Relaxed surfaces of TlNbO3 (Fd-3m)

Miller indices refer to the conventional cell with roughly a = 10.7 Å. A slab's termination, or an adsorbate's site, needn't be the most stable one. Unless it was free, the lattice is the bulk crystal's, which may come from another functional.

A (211) slab (20 Nb, 60 O and 20 Tl atoms), relaxed in r2SCAN with the first 36 atoms held:
100
Lattice="7.5449 0 0 0 18.4812 0 0 0 25.6702" pbc="T T F"
O 1.886 0.373 11.219
O 1.886 14.233 11.219
O 4.259 1.913 11.465
O 7.058 1.913 11.465
O 4.259 6.533 11.465
O 7.058 6.533 11.465
Nb 0 0 11.746
Nb 3.772 0 11.746
Tl 0 9.241 11.746
Tl 3.772 9.241 11.746
O 0.487 11.948 12.027
O 3.286 11.948 12.027
O 0.487 16.569 12.027
O 3.286 16.569 12.027
O 5.659 4.248 12.273
O 5.659 18.109 12.273
Tl 1.886 6.16 12.835
Nb 5.659 6.16 12.835
Nb 1.886 15.401 12.835
Tl 5.659 15.401 12.835
O 5.659 8.073 13.397
O 5.659 12.693 13.397
O 0.487 0.373 13.643
O 3.286 0.373 13.643
O 0.487 14.233 13.643
O 3.286 14.233 13.643
Tl 0 3.08 13.924
Tl 3.772 3.08 13.924
Nb 0 12.321 13.924
Nb 3.772 12.321 13.924
O 4.259 5.788 14.205
O 7.058 5.788 14.205
O 4.259 10.408 14.205
O 7.058 10.408 14.205
O 1.886 11.948 14.451
O 1.886 16.569 14.451
Tl 1.896 5.738 6.023
O 7.447 12.768 6.245
Tl 5.684 4.124 7.102
O 1.559 10.252 7.198
O 5.619 18.035 7.213
Tl 5.722 8.363 7.257
Nb 0.222 11.712 7.571
O 0.244 5.645 7.699
O 3.543 5.561 7.69
O 6.257 10.786 8.02
Nb 1.877 9.155 8.694
Nb 5.661 0.193 8.822
O 3.418 8.164 8.816
O 5.661 2.079 8.912
O 0.402 8.14 9.035
O 5.671 6.594 9.114
O 0.576 12.729 9.181
Tl 3.334 15.39 9.244
Nb 0.008 6.033 9.511
Nb 3.83 6.041 9.469
O 3.386 12.807 9.463
Tl 1.917 2.547 9.734
Tl 7.323 15.312 9.758
O 4.176 18.029 9.818
O 7.157 17.995 9.787
O 4.256 4.229 9.928
O 7.097 4.215 9.929
O 1.908 6.03 9.986
O 1.917 10.376 10.088
Tl 5.576 11.807 10.284
Nb 2.02 12.403 10.626
Nb 5.671 3.119 10.733
Nb 5.671 9.201 14.937
Nb 2.02 18.399 15.044
Tl 5.576 0.514 15.386
O 1.917 1.945 15.583
O 1.908 6.291 15.684
O 4.256 8.092 15.743
O 7.097 8.106 15.741
Tl 1.917 9.774 15.936
O 4.176 12.773 15.852
O 7.157 12.807 15.883
Tl 7.323 15.49 15.912
Nb 0.008 6.287 16.159
Nb 3.83 6.28 16.201
O 3.386 17.995 16.207
Tl 3.334 15.412 16.426
O 0.576 18.073 16.49
O 0.402 4.181 16.635
O 5.671 5.727 16.556
O 5.661 10.242 16.758
Nb 5.661 12.128 16.848
O 3.418 4.157 16.855
Nb 1.877 3.166 16.976
O 6.257 1.535 17.65
O 0.244 6.676 17.972
O 3.543 6.76 17.98
Nb 0.222 0.609 18.099
Tl 5.722 3.958 18.413
O 1.559 2.069 18.472
O 5.619 12.767 18.457
Tl 5.684 8.197 18.568
O 7.447 18.034 19.426
Tl 1.896 6.583 19.647

A (211) slab (20 Nb, 60 O and 20 Tl atoms), relaxed in r2SCAN with the first 40 atoms held:
100
Lattice="7.5449 0 0 0 18.4812 0 0 0 26.4781" pbc="T T F"
O 1.886 0.373 11.5
O 1.886 14.233 11.5
O 4.259 1.913 11.746
O 7.058 1.913 11.746
O 4.259 6.533 11.746
O 7.058 6.533 11.746
Nb 0 0 12.027
Nb 3.772 0 12.027
Tl 0 9.241 12.027
Tl 3.772 9.241 12.027
O 0.487 11.948 12.308
O 3.286 11.948 12.308
O 0.487 16.569 12.308
O 3.286 16.569 12.308
O 5.659 4.248 12.554
O 5.659 18.109 12.554
Tl 1.886 6.16 13.116
Nb 5.659 6.16 13.116
Nb 1.886 15.401 13.116
Tl 5.659 15.401 13.116
O 5.659 8.073 13.678
O 5.659 12.693 13.678
O 0.487 0.373 13.924
O 3.286 0.373 13.924
O 0.487 14.233 13.924
O 3.286 14.233 13.924
Tl 0 3.08 14.205
Tl 3.772 3.08 14.205
Nb 0 12.321 14.205
Nb 3.772 12.321 14.205
O 4.259 5.788 14.486
O 7.058 5.788 14.486
O 4.259 10.408 14.486
O 7.058 10.408 14.486
O 1.886 11.948 14.732
O 1.886 16.569 14.732
Nb 1.886 0 15.294
Tl 5.659 0 15.294
Tl 1.886 9.241 15.294
Nb 5.659 9.241 15.294
Tl 5.659 7.74 7.176
Tl 3.982 3.081 7.457
Tl 7.335 3.081 7.457
O 4.142 0.578 7.586
O 7.176 0.578 7.586
Tl 1.886 17.959 7.835
O 0.092 5.907 7.96
O 3.68 5.907 7.96
O 0.39 9.573 8.235
O 3.383 9.573 8.235
O 5.659 16.663 8.302
Nb 5.659 0.006 8.558
Nb 1.886 10.386 8.845
O 5.659 2.086 9.306
Tl 5.659 10.897 9.286
O 5.659 6.827 9.546
O 0.628 12.133 9.522
O 3.144 12.133 9.522
Tl 3.789 15.659 9.631
Tl 7.528 15.659 9.631
Nb 3.825 5.998 9.728
Nb 7.492 5.998 9.728
Tl 1.886 2.339 10.107
O 4.158 4.193 10.122
O 7.16 4.193 10.122
O 1.886 6.291 10.188
O 4.255 18.147 10.226
O 7.062 18.147 10.226
O 1.886 10.087 10.707
Nb 5.659 2.991 10.934
Nb 1.886 12.401 10.91
O 1.886 2.014 15.859
O 1.886 6.668 16.076
O 4.239 8.091 16.146
O 7.079 8.091 16.146
Nb 3.841 6.197 16.251
Nb 7.476 6.197 16.251
O 4.087 12.766 16.252
O 7.23 12.766 16.252
Tl 3.803 15.482 16.589
Tl 7.515 15.482 16.589
O 0.46 18.266 16.695
O 3.312 18.266 16.695
O 5.659 5.919 16.969
O 5.659 10.295 17.014
O 0.547 4.583 17.088
O 3.225 4.583 17.088
Nb 5.659 12.147 17.161
Nb 1.886 3.028 17.448
Tl 1.886 11.897 17.356
O 0.488 2.198 18.35
O 3.285 2.198 18.35
Nb 0.067 0.012 18.555
Nb 3.705 0.012 18.555
Tl 5.659 3.483 18.625
O 5.659 0.58 18.708
O 5.659 12.698 18.801
O 4.001 16.786 18.841
O 7.317 16.786 18.841
O 1.886 0.073 19.278

A (331) slab (20 Nb, 60 O and 20 Tl atoms), relaxed in r2SCAN with the first 35 atoms held:
100
Lattice="7.5449 0 0 3.7725 16.4438 0 0 0 27.0195" pbc="T T F"
O 9.431 9.757 11.378
O 0.487 0.977 12.01
O 3.286 0.977 12.01
O 5.659 7.161 11.99
O 3.286 12.005 12.286
O 8.032 12.005 12.286
Tl 3.772 5.193 12.454
Tl 7.545 5.193 12.454
Tl 5.659 13.415 12.454
Nb 9.431 13.415 12.454
O 8.032 14.825 12.622
O 10.831 14.825 12.622
O 1.886 3.224 12.918
O 4.259 9.408 12.898
O 7.058 9.408 12.898
O 5.659 0.628 13.53
Nb 0 0 13.678
Nb 3.772 0 13.678
Tl 1.886 8.222 13.678
Nb 5.659 8.222 13.678
O 5.659 15.816 13.826
O 9.431 13.219 14.438
O 4.259 7.035 14.457
O 7.058 7.035 14.457
O 0.487 1.619 14.734
O 3.286 1.619 14.734
Nb 1.886 3.029 14.902
Tl 5.659 3.029 14.902
Tl 3.772 11.251 14.902
Tl 7.545 11.251 14.902
O 3.286 4.439 15.069
O 8.032 4.439 15.069
O 8.032 15.467 15.346
O 10.831 15.467 15.346
O 5.659 9.283 15.365
O 1.718 0.254 6.752
Tl 5.648 1.659 6.939
O 3.425 2.736 7.469
O 7.865 2.78 7.482
O 9.913 13.087 7.567
Tl 3.786 9.532 7.693
Nb 1.85 1.69 7.752
Tl 7.877 8.83 7.806
O 5.709 8.008 8.139
O 1.887 4.798 8.43
Tl 4.131 14.741 8.384
O 5.653 3.826 8.48
Tl 5.877 11.924 8.526
Nb 3.746 4.262 8.875
Nb 7.579 4.289 8.892
Nb 9.15 12.554 9.097
O 7.459 13.559 9.085
O 8.011 10.94 9.319
O 1.851 1.115 9.53
O 4.28 5.917 9.55
O 7.028 5.924 9.538
O 3.191 11.315 9.621
Tl 8.117 15.698 9.888
Nb 5.616 7.496 9.962
O 4.135 8.697 10.177
O 7.168 8.606 10.291
O 3.316 3.322 10.36
O 8.013 3.349 10.387
Tl 1.941 7.306 10.429
O 9.757 13.753 10.443
O 5.685 10.958 10.945
Nb 7.575 10.324 11.327
Nb 3.786 10.454 11.285
Nb 1.869 2.037 11.399
Tl 5.664 2.237 11.591
O 5.657 5.481 16.144
O 1.869 6.676 16.09
Nb 7.446 6.143 16.166
Nb 9.443 14.492 16.242
Nb 3.715 5.996 16.283
Tl 5.698 16.006 16.712
O 1.784 2.61 16.846
O 7.972 13.083 16.815
O 3.414 13.186 16.94
O 6.105 2.584 17.1
O 7.06 7.671 17.148
O 4.23 7.704 17.228
O 7.32 10.379 17.44
Nb 5.516 9.079 17.54
Nb 7.729 3.157 17.823
O 3.558 5.074 17.842
O 4.342 10.596 17.754
O 9.37 15.308 17.823
O 7.721 5.043 17.901
Tl 9.253 8.318 18.349
Nb 7.656 11.98 18.252
Tl 3.925 2.763 18.513
Nb 3.767 12.397 18.565
O 5.995 12.413 18.901
O 9.449 11.832 19.017
O 5.854 8.706 19.256
O 7.823 2.447 19.42
Tl 5.644 6.214 19.419
O 3.839 13.761 19.704
Tl 10.343 15.973 19.978

A (311) slab (16 Nb, 48 O and 16 Tl atoms), relaxed in r2SCAN with the first 29 atoms held:
80
Lattice="7.5449 0 0 -3.7725 12.5118 0 0 0 27.6487" pbc="T T F"
O -0.487 10.677 11.827
O 4.259 10.677 11.827
O 1.886 12.237 11.801
O -0.487 6.128 12.631
O 4.259 6.128 12.631
Tl 0 3.412 12.825
Tl 3.772 3.412 12.825
Nb -1.886 9.668 12.825
Tl 1.886 9.668 12.825
O 0.487 0.697 13.02
O 3.286 0.697 13.02
O -0.487 8.659 13.824
O 4.259 8.659 13.824
O 1.886 7.1 13.85
O -1.886 11.099 14.213
Nb 1.886 0.569 14.434
Tl 5.659 0.569 14.434
Nb 0 6.825 14.434
Nb 3.772 6.825 14.434
O 1.886 2.55 14.655
O 0.487 4.99 15.044
O 3.286 4.99 15.044
O -1.886 6.549 15.018
O 0.487 0.44 15.848
O 3.286 0.44 15.848
Nb 1.886 3.981 16.043
Tl 5.659 3.981 16.043
Tl 0 10.237 16.043
Tl 3.772 10.237 16.043
O 1.834 11.314 6.876
O -1.664 5.978 7.341
O 3.767 7.768 7.54
O 1.879 5.696 7.851
O 5.72 1.551 8.045
Nb 3.925 6.087 8.033
Tl -1.874 12.399 8.073
Nb -0.033 5.584 8.214
Nb 1.925 12.199 8.356
O 4.307 3.942 8.519
O -0.309 3.844 8.627
Tl -0.748 9.21 9.347
O 3.491 11.636 9.311
O 0.382 11.74 9.381
Nb 5.491 2.899 9.485
Tl 1.904 2.928 9.793
O 4.201 6.401 9.81
O -0.319 6.489 9.781
Tl 3.206 9.086 9.785
O -0.503 1.71 10.493
O 4.291 1.817 10.482
O 1.922 0.313 10.59
O 5.717 4.363 10.855
Nb 0.086 0.072 11.29
O -1.888 8.234 11.306
Nb 5.655 6.26 11.384
Nb 0.026 12.469 11.358
Tl 1.881 6.061 11.543
O 0.481 7.522 16.085
O 3.25 7.496 16.107
O 3.334 2.977 16.906
O 0.459 3.045 17.032
O 5.637 1.401 17.151
O 2.04 5.301 17.433
Nb 3.707 1.233 17.827
Nb -0.053 1.258 17.809
Nb 1.962 7.28 17.84
O 1.815 9.307 17.92
Tl -1.624 7.9 17.963
O 1.863 0.8 18.114
O 3.395 11.808 18.345
O 0.389 11.893 18.501
O 0.393 6.938 18.816
Tl 4.262 4.489 18.962
O 3.352 7.12 18.956
Nb 1.902 10.881 19.018
O 3.817 2.14 19.421
O -0.209 1.914 19.479
Tl 0.655 4.492 19.556
Tl 1.806 0.725 20.653
O 1.988 10.609 20.723

A (111) slab (16 Nb, 48 O and 16 Tl atoms), relaxed in r2SCAN with the first 28 atoms held:
80
Lattice="7.5449 0 0 0 13.0682 0 0 0 27.1008" pbc="T T F"
Nb 0 0 11.638
Nb 3.772 0 11.638
Nb 1.886 3.267 11.638
Tl 5.659 3.267 11.638
Nb 0 6.534 11.638
Nb 3.772 6.534 11.638
Tl 1.886 9.801 11.638
Nb 5.659 9.801 11.638
O 0.487 1.897 12.01
O 3.286 1.897 12.01
O 5.659 6.007 12.01
O 4.259 8.431 12.01
O 7.058 8.431 12.01
O 1.886 12.541 12.01
O 1.886 3.829 13.55
O 0.487 6.253 13.55
O 3.286 6.253 13.55
O 5.659 10.363 13.55
O 4.259 12.787 13.55
O 7.058 12.787 13.55
Tl 0 2.178 14.718
Tl 3.772 2.178 14.718
Nb 1.886 5.445 14.718
Tl 5.659 5.445 14.718
Tl 0 8.712 14.718
Tl 3.772 8.712 14.718
Tl 1.886 11.979 14.718
Nb 5.659 11.979 14.718
O 5.637 7.722 7.134
O 2.218 1.88 7.24
O 1.696 12.196 7.823
Tl 3.351 3.972 8.25
Tl 7.064 11.356 8.284
Tl 3.625 10.871 8.448
Nb 1.907 0.815 8.64
Tl 0.012 4.168 8.742
Tl 1.897 7.621 8.657
Tl 5.601 1.341 8.777
Nb 5.66 7.604 8.869
O 7.191 6.697 9.539
O 3.496 0.298 9.586
O 0.224 0.477 9.629
O 4.107 6.787 9.561
O 5.728 9.309 9.64
O 1.872 2.691 9.735
O 1.872 7.092 11.128
O 5.637 0.54 11.221
O 0.463 4.649 11.153
O 3.273 4.675 11.194
O 4.257 11.162 11.171
O 7.054 11.19 11.165
O 0.466 4.737 15.721
O 3.316 4.703 15.692
O 1.905 7.262 15.726
O 5.564 0.615 15.777
O 4.134 11.173 15.771
O 6.959 11.26 15.771
O 0.412 9.018 17.307
O 7.055 2.406 17.37
O 5.694 4.928 17.358
O 1.831 11.485 17.421
Nb 5.728 1.103 17.606
Nb 1.848 7.644 17.589
Nb 3.783 11.03 17.648
O 4.326 2.426 17.742
O 1.917 3.887 17.981
Nb 0.002 4.469 18
Nb 3.842 4.458 18.043
O 3.277 6.423 17.97
O 3.073 9.148 17.968
O 5.526 10.379 18.069
Nb 0.011 10.884 18.07
O 0.554 6.401 18.23
O 4.187 12.767 18.203
O 6.902 12.825 18.252
Tl 1.97 1.425 18.973
Tl 5.532 7.744 18.985
O 7.21 4.01 19.627
O 4.099 4.433 19.743
O 0.378 10.508 19.701
